Relaxed structures from a DFT study of these cases:
- bis(cyclopentadienyl)ruthenium adsorbed on Si(100)-(2×1), with one H on each dimer atom
- the reaction Si-H* + RuCp2 → Si-Ru(C5H5)* + CpH (RuCp2 = bis(cyclopentadienyl)ruthenium) on Si(100)-(2×1), with one H on each dimer atom
- the reaction RuCp2 → Ru(C5H5)* + C5H5* (with further changes of bonds, opening one of the surface's Si-Si bonds; RuCp2 = bis(cyclopentadienyl)ruthenium) on Si(100)-(2×1), with one H on each dimer atom

They can include metastable forms and reference structures, such as a clean host or a free molecule. Learned potentials proposed many of the starting structures, and made any amorphous part.

A slab (C5H28RuSi56), relaxed in r2SCAN+rVV10 with the first 32 atoms held:
90
Lattice="10.8715 0 0 0 10.8715 0 0 0 30" pbc="T T F"
H 0.806 0.806 6.006
H 6.239 0.804 6
H 1.912 1.912 6.006
H 7.35 1.914 6
H 3.524 3.524 6.006
H 8.957 3.522 6
H 4.63 4.63 6.006
H 10.068 4.632 6
H 0.804 6.239 6
H 6.242 6.242 6.006
H 7.348 7.348 6.006
H 1.914 7.35 6
H 3.522 8.957 6
H 8.959 8.959 6.006
H 4.632 10.068 6
H 10.066 10.066 6.006
Si 0 0 6.928
Si 5.436 0 6.928
Si 2.718 2.718 6.928
Si 8.154 2.718 6.928
Si 0 5.436 6.928
Si 5.436 5.436 6.928
Si 2.718 8.154 6.928
Si 8.154 8.154 6.928
Si 4.077 1.359 8.287
Si 9.513 1.359 8.287
Si 1.359 4.077 8.287
Si 6.795 4.077 8.287
Si 4.077 6.795 8.287
Si 9.513 6.795 8.287
Si 1.359 9.513 8.287
Si 6.795 9.513 8.287
Si 8.129 0.028 9.637
Si 5.458 2.695 9.641
Si 10.847 2.742 9.645
Si 2.695 5.458 9.64
Si 0.025 8.131 9.637
Si 2.743 10.847 9.645
Si 8.172 5.416 9.651
Si 5.418 8.17 9.65
Si 1.36 1.359 10.916
Si 4.08 4.079 10.913
Si 6.794 6.791 10.944
Si 9.519 9.523 10.899
Si 6.795 1.358 11.081
Si 9.509 4.075 11.089
Si 1.356 6.794 11.076
Si 4.08 9.509 11.087
Si 0.001 0 12.227
Si 2.721 2.719 12.224
Si 8.173 8.166 12.225
Si 5.435 5.422 12.261
Si 5.439 0.001 12.487
Si 8.148 2.712 12.49
Si 0 5.439 12.482
Si 2.708 8.152 12.48
Si 9.593 1.28 13.723
Si 3.999 1.437 13.72
Si 1.433 3.997 13.716
Si 4.121 6.711 13.733
Si 9.44 6.883 13.715
Si 6.899 9.451 13.719
Si 1.283 9.593 13.722
Si 6.732 4.144 13.755
Si 6.015 7.564 14.797
Si 2.212 0.509 14.937
Si 0.509 2.21 14.936
Si 4.924 3.217 14.95
Si 3.213 4.915 14.949
Si 7.677 5.932 14.938
Si 10.378 8.656 14.947
Si 8.679 10.365 14.954
H 2.592 0.131 16.333
H 0.132 2.591 16.332
H 2.814 5.281 16.344
H 10.758 8.277 16.343
H 8.295 10.746 16.349
H 5.261 2.82 16.354
H 5.744 7.968 16.428
Ru 6.907 6.849 17.027
H 7.191 4.04 17.531
H 4.738 5.138 17.772
C 6.965 4.969 18.031
C 5.656 5.561 18.148
H 8.961 5.687 18.743
C 7.896 5.836 18.668
C 5.78 6.756 18.938
C 7.151 6.944 19.215
H 4.976 7.421 19.211
H 7.579 7.79 19.731

A slab (C5H28RuSi56), relaxed in r2SCAN+rVV10 with the first 32 atoms held:
90
Lattice="10.8715 0 0 0 10.8715 0 0 0 30" pbc="T T F"
H 0.806 0.806 6.006
H 6.239 0.804 6
H 1.912 1.912 6.006
H 7.35 1.914 6
H 3.524 3.524 6.006
H 8.957 3.522 6
H 4.63 4.63 6.006
H 10.068 4.632 6
H 0.804 6.239 6
H 6.242 6.242 6.006
H 7.348 7.348 6.006
H 1.914 7.35 6
H 3.522 8.957 6
H 8.959 8.959 6.006
H 4.632 10.068 6
H 10.066 10.066 6.006
Si 0 0 6.928
Si 5.436 0 6.928
Si 2.718 2.718 6.928
Si 8.154 2.718 6.928
Si 0 5.436 6.928
Si 5.436 5.436 6.928
Si 2.718 8.154 6.928
Si 8.154 8.154 6.928
Si 4.077 1.359 8.287
Si 9.513 1.359 8.287
Si 1.359 4.077 8.287
Si 6.795 4.077 8.287
Si 4.077 6.795 8.287
Si 9.513 6.795 8.287
Si 1.359 9.513 8.287
Si 6.795 9.513 8.287
Si 8.129 0.029 9.637
Si 5.458 2.695 9.641
Si 10.847 2.742 9.645
Si 2.695 5.459 9.64
Si 0.025 8.131 9.636
Si 2.743 10.847 9.645
Si 8.172 5.416 9.651
Si 5.418 8.17 9.65
Si 1.36 1.36 10.917
Si 4.08 4.079 10.913
Si 6.793 6.791 10.944
Si 9.519 9.523 10.897
Si 6.795 1.359 11.08
Si 9.509 4.075 11.089
Si 1.356 6.794 11.075
Si 4.08 9.509 11.086
Si 0.001 0 12.227
Si 2.721 2.72 12.224
Si 8.173 8.167 12.223
Si 5.435 5.421 12.261
Si 5.439 0.002 12.486
Si 8.148 2.712 12.491
Si 0.001 5.439 12.482
Si 2.708 8.153 12.479
Si 9.593 1.28 13.723
Si 3.999 1.438 13.72
Si 1.433 3.997 13.716
Si 4.119 6.71 13.732
Si 9.441 6.885 13.713
Si 6.899 9.451 13.715
Si 1.283 9.594 13.722
Si 6.732 4.145 13.757
Si 6.014 7.565 14.792
Si 2.213 0.509 14.937
Si 0.509 2.21 14.936
Si 7.676 5.936 14.934
Si 10.377 8.656 14.946
Si 4.924 3.217 14.951
Si 3.213 4.915 14.95
Si 8.678 10.364 14.954
H 2.592 0.131 16.333
H 0.132 2.591 16.332
H 2.813 5.282 16.345
H 10.757 8.276 16.342
H 8.292 10.743 16.349
H 5.26 2.82 16.355
H 5.745 7.976 16.42
Ru 6.922 6.873 17.023
H 7.166 4.066 17.541
H 4.738 5.21 17.825
C 6.968 5.002 18.039
C 5.671 5.619 18.18
H 8.991 5.688 18.707
C 7.927 5.854 18.652
C 5.833 6.815 18.962
C 7.214 6.98 19.206
H 5.049 7.497 19.249
H 7.669 7.823 19.704
